Relaxed structures: Pnma BaI2(001) on P63/mmc GaS(0001)

2 cells of BaI2(001) on 9 of GaS(0001), with [110] along [11-20]; the film is strained by +4.5% and +1.6% in the plane and −2.4% along its normal. The learned potential PET-MAD placed the film on the substrate, for up to three pairs of terminations. DFT then relaxed up to 6 Å on each side of the interface, with the rest of the substrate held and the rest of the film rigid, and the same atoms of each slab alone.

The interface (16 Ba, 54 Ga, 32 I and 54 S atoms), relaxed in r2SCAN+rVV10:
156
Lattice="10.7352 0 0 -5.3676 9.2969 0 0 0 56" pbc="T T F"
S 0 2.069 6.974
S 3.579 2.069 6.974
S 7.157 2.069 6.974
S -1.789 5.168 6.974
S 1.789 5.168 6.974
S 5.368 5.168 6.974
S -3.578 8.267 6.974
S 0 8.267 6.974
S 3.578 8.267 6.974
Ga 1.789 1.036 8.054
Ga 5.368 1.036 8.054
Ga 8.946 1.036 8.054
Ga 0 4.135 8.054
Ga 3.578 4.135 8.054
Ga 7.157 4.135 8.054
Ga -1.789 7.234 8.054
Ga 1.789 7.234 8.054
Ga 5.368 7.234 8.054
Ga 1.791 1.032 10.5
Ga 5.369 1.032 10.5
Ga 8.948 1.032 10.5
Ga 0.002 4.131 10.5
Ga 3.58 4.131 10.5
Ga 7.159 4.131 10.5
Ga -1.787 7.23 10.5
Ga 1.791 7.23 10.5
Ga 5.369 7.23 10.5
S 0 2.066 11.576
S 3.578 2.066 11.576
S 7.157 2.066 11.576
S -1.789 5.165 11.576
S 1.789 5.165 11.576
S 5.368 5.165 11.576
S -3.578 8.264 11.576
S 0 8.264 11.576
S 3.578 8.264 11.576
S 1.789 1.033 14.727
S 5.368 1.033 14.727
S 8.946 1.033 14.727
S 0 4.132 14.727
S 3.578 4.132 14.727
S 7.157 4.132 14.727
S -1.789 7.231 14.727
S 1.789 7.231 14.727
S 5.368 7.231 14.727
Ga 0 2.066 15.801
Ga 3.578 2.066 15.801
Ga 7.157 2.066 15.801
Ga -1.789 5.165 15.801
Ga 1.789 5.165 15.801
Ga 5.368 5.165 15.801
Ga -3.578 8.264 15.801
Ga 0 8.264 15.801
Ga 3.578 8.264 15.801
Ga 0 2.066 18.238
Ga 3.578 2.066 18.238
Ga 7.157 2.066 18.238
Ga -1.789 5.165 18.238
Ga 1.789 5.165 18.238
Ga 5.368 5.165 18.238
Ga -3.578 8.264 18.238
Ga 0 8.264 18.238
Ga 3.578 8.264 18.238
S 1.789 1.033 19.311
S 5.368 1.033 19.311
S 8.946 1.033 19.311
S 0 4.132 19.311
S 3.578 4.132 19.311
S 7.157 4.132 19.311
S -1.789 7.231 19.311
S 1.789 7.231 19.311
S 5.368 7.231 19.311
S 0 2.066 22.462
S 3.578 2.066 22.462
S 7.157 2.066 22.462
S -1.789 5.165 22.462
S 1.789 5.165 22.462
S 5.368 5.165 22.462
S -3.578 8.264 22.462
S 0 8.264 22.462
S 3.578 8.264 22.462
Ga 1.788 1.037 23.506
Ga 5.366 1.032 23.546
Ga 8.951 1.03 23.533
Ga 0 4.133 23.548
Ga 3.578 4.133 23.539
Ga 7.157 4.134 23.545
Ga -1.786 7.229 23.545
Ga 1.787 7.231 23.55
Ga 5.363 7.23 23.509
Ga 1.772 1.045 25.913
Ga 5.346 7.238 25.922
Ga 5.384 1.019 25.992
Ga 8.952 1.03 25.966
Ga -0.011 4.14 25.997
Ga 3.56 4.14 25.987
Ga 7.178 4.122 25.992
Ga -1.78 7.226 25.986
Ga 1.775 7.235 26.001
S 0.015 2.055 27.04
S 3.55 2.052 27.038
S 7.181 2.051 27.043
S 5.366 5.19 27.044
S -3.61 8.284 26.973
S 3.591 8.259 27.046
S -1.793 5.169 27.072
S 1.786 5.164 27.083
S -0.008 8.266 27.077
I 5.606 2.85 30.152
I -2.372 7.445 30.19
Ba 2.393 1.596 30.625
I -0.795 3.442 30.634
Ba 5.075 6.254 30.644
I 1.895 8.086 30.638
I 2.695 4.517 32.365
I 5.384 9.176 32.365
Ba 7.714 1.633 32.754
Ba -0.314 6.266 32.778
I 4.128 0.604 33.462
I 6.8 5.237 33.47
I 0.18 2.873 35.103
I 2.863 7.521 35.103
Ba 3.734 3.925 35.613
Ba -4.317 8.573 35.613
I 6.881 2.095 36.123
I -1.17 6.743 36.123
I 3.31 1.06 37.553
I 5.993 5.708 37.553
Ba -1.593 3.878 38.059
Ba 1.091 8.527 38.059
I 10.011 0.28 38.571
I 1.96 4.928 38.571
I 5.988 2.607 40.32
I -2.064 7.255 40.32
Ba 2.432 1.555 40.834
Ba 5.115 6.204 40.834
I -0.714 3.382 41.341
I 1.97 8.031 41.341
I 2.857 4.417 42.773
I -5.195 9.066 42.773
Ba 7.761 1.597 43.281
Ba -0.291 6.246 43.281
I 4.207 0.544 43.79
I 6.891 5.193 43.79
I 0.161 2.875 45.479
I 2.845 7.524 45.479
Ba 3.647 3.961 46.234
Ba -4.405 8.61 46.234
I 6.712 2.187 46.499
I -1.339 6.835 46.499
Ba -1.609 3.89 48.194
Ba 1.074 8.539 48.194
I 3.264 1.084 48.274
I 5.948 5.733 48.274
I 9.571 0.537 49.053
I 1.52 5.186 49.053

The strained slab of Pnma BaI2(001) alone (16 Ba and 32 I atoms), relaxed in r2SCAN+rVV10:
48
Lattice="10.7352 0 0 -5.3676 9.2969 0 0 0 33.6" pbc="T T F"
I 5.526 2.873 7.194
I -2.525 7.52 7.2
I -0.798 3.428 7.967
I 1.882 8.077 7.967
Ba 2.395 1.579 8.06
Ba 5.077 6.227 8.057
I 2.667 4.522 9.753
I 5.351 9.17 9.752
Ba 7.657 1.651 10.008
Ba -0.393 6.299 10.011
I 4.169 0.556 10.783
I 6.85 5.205 10.777
I 0.168 2.864 12.456
I 2.852 7.513 12.456
Ba 3.722 3.916 12.966
Ba -4.329 8.564 12.966
I 6.869 2.086 13.476
I -1.182 6.735 13.476
I 3.298 1.051 14.906
I 5.981 5.699 14.906
Ba -1.605 3.869 15.413
Ba 1.079 8.518 15.413
I 9.999 0.271 15.925
I 1.948 4.92 15.925
I 5.976 2.598 17.674
I -2.075 7.247 17.674
Ba 2.42 1.546 18.187
Ba 5.103 6.195 18.187
I -0.725 3.373 18.695
I 1.958 8.022 18.695
I 2.845 4.409 20.126
I -5.207 9.057 20.126
Ba 7.749 1.588 20.634
Ba -0.303 6.237 20.634
I 4.195 0.535 21.143
I 6.879 5.184 21.143
I 0.149 2.866 22.832
I 2.833 7.515 22.832
Ba 3.635 3.952 23.588
Ba -4.417 8.601 23.588
I 6.7 2.178 23.853
I -1.351 6.826 23.853
Ba -1.621 3.882 25.547
Ba 1.063 8.53 25.547
I 3.252 1.075 25.628
I 5.936 5.724 25.628
I 9.559 0.528 26.406
I 1.508 5.177 26.406
